Relaxed structures: In0.375Ga0.625As/In0.8125Ga0.1875P on In0.375Ga0.625As(110)

Each layer is strained to the substrate's lattice, and an alloy is one quasirandom cell.

Bulk In0.8125Ga0.1875P, strained in its (110) plane (3 Ga, 13 In and 16 P atoms), relaxed in r2SCAN+rVV10:
32
Lattice="8.2222 0 0 0 11.628 0 0 0 8.1904" pbc="T T T"
P 6.149 4.244 0.92
In 4.129 0.023 1.004
In 8.203 0.029 0.998
P 2.061 4.333 1.026
In 4.129 5.779 1.009
In 8.197 5.781 1.005
P 6.157 10.148 1.025
P 2.065 10.178 1.017
P 0.003 1.485 3.077
In 2.097 2.905 3.113
In 6.13 2.906 3.104
P 8.216 7.268 3.081
In 2.099 8.719 3.115
In 6.131 8.713 3.112
P 4.114 1.368 3.171
P 4.126 7.149 3.176
Ga 4.133 0.031 5.136
In 8.207 0.031 5.137
P 2.156 4.45 5.122
Ga 4.127 5.781 5.141
In 8.203 5.787 5.137
P 2.161 10.297 5.134
P 6.067 10.268 5.12
P 6.066 4.362 5.214
P 4.206 1.456 7.067
P 8.117 1.574 7.149
In 2.088 2.903 7.13
Ga 6.123 2.906 7.124
P 4.112 7.178 7.067
In 2.097 8.725 7.131
In 6.128 8.719 7.128
P 0.001 7.298 7.157

A superlattice of the two layers (32 As, 26 Ga, 38 In and 32 P atoms), relaxed in r2SCAN:
128
Lattice="8.2222 0 0 0 11.628 0 0 0 32.8168" pbc="T T T"
Ga 4.157 0.038 0.997
In 8.188 0.061 1.02
As 6.152 4.176 1.033
As 2.046 4.355 1.002
In 4.148 5.849 1.013
In 8.164 5.859 0.99
As 2.162 10.235 1.102
As 6.068 10.164 1.087
As 8.217 7.506 3.032
As 4.199 1.375 3.082
In 2.085 2.902 3.133
Ga 6.123 2.892 3.141
As 4.129 7.399 3.148
Ga 2.093 8.839 3.138
Ga 6.142 8.824 3.134
As 8.124 1.483 3.215
Ga 8.186 -0.001 5.149
As 6.058 4.361 5.143
As 2.161 4.542 5.137
Ga 4.151 5.93 5.123
In 8.179 5.926 5.111
Ga 4.147 11.616 5.127
As 6.168 10.212 5.159
As 2.057 10.266 5.162
As 8.13 1.48 7.089
As 4.132 7.397 7.093
As 4.2 1.367 7.175
In 2.091 2.91 7.152
Ga 6.126 2.895 7.156
As 8.219 7.506 7.184
Ga 2.097 8.821 7.176
Ga 6.142 8.811 7.178
As 6.162 4.226 9.246
In 8.173 5.908 9.245
Ga 4.156 11.613 9.228
In 8.203 0.005 9.251
As 2.05 4.402 9.261
In 4.151 5.903 9.255
As 6.074 10.121 9.255
As 2.168 10.172 9.253
As 4.203 1.355 11.282
Ga 6.126 2.886 11.331
As 8.221 7.522 11.294
Ga 2.101 8.833 11.339
Ga 6.142 8.821 11.342
As 8.131 1.474 11.416
In 2.096 2.9 11.364
As 4.133 7.401 11.415
As 6.066 4.357 13.335
In 8.179 5.919 13.342
Ga 4.151 11.622 13.336
Ga 8.187 0.007 13.365
As 2.16 4.54 13.373
Ga 4.155 5.927 13.38
As 6.171 10.207 13.376
As 2.058 10.268 13.366
As 4.203 1.441 15.323
As 8.128 1.472 15.319
In 2.07 2.933 15.407
Ga 6.146 2.93 15.366
As 4.125 7.389 15.359
As -0.001 7.452 15.441
Ga 2.073 8.8 15.376
Ga 6.161 8.794 15.402
P 6.16 4.256 17.348
P 2.071 10.068 17.372
P 6.157 10.055 17.391
In 8.212 11.549 17.435
P 2.061 4.344 17.49
In 4.131 5.793 17.461
In 8.202 5.793 17.475
In 4.125 11.552 17.47
P 0.005 1.429 19.481
In 2.097 2.861 19.538
In 6.133 2.862 19.51
In 2.103 8.664 19.522
In 6.129 8.664 19.522
P 4.115 1.317 19.603
P 4.13 7.105 19.646
P 8.215 7.235 19.564
P 6.065 10.229 21.528
P 2.161 10.255 21.541
P 6.065 4.299 21.643
P 2.154 4.391 21.56
Ga 4.127 5.725 21.591
In 8.201 5.728 21.593
Ga 4.132 11.619 21.576
In 8.206 11.618 21.556
P 4.204 1.402 23.518
P 4.111 7.134 23.501
In 2.094 8.684 23.548
In 6.127 8.678 23.542
P 8.115 1.52 23.579
In 2.085 2.848 23.566
Ga 6.122 2.852 23.561
P 8.221 7.254 23.597
P 6.145 4.195 25.545
P 2.058 4.288 25.64
In 4.126 5.734 25.628
In 8.193 5.734 25.63
P 2.062 10.126 25.637
P 6.153 10.096 25.639
In 8.199 11.605 25.619
In 4.126 11.601 25.65
P 8.221 1.437 27.695
In 2.092 2.857 27.72
In 6.128 2.859 27.734
P 8.211 7.209 27.711
In 2.092 8.665 27.737
In 6.129 8.66 27.728
P 4.11 1.324 27.821
P 4.124 7.098 27.791
P 2.156 4.389 29.734
Ga 4.121 5.725 29.749
P 6.062 10.234 29.724
In 8.2 5.729 29.77
P 2.158 10.249 29.756
Ga 4.126 11.608 29.79
In 8.207 11.608 29.754
P 6.055 4.301 29.859
P 4.115 7.143 31.648
In 2.108 2.825 31.727
P 8.215 7.308 31.741
In 6.108 8.698 31.73
P 4.204 1.334 31.784
P 8.119 1.532 31.758
Ga 6.107 2.82 31.76
In 2.113 8.702 31.771
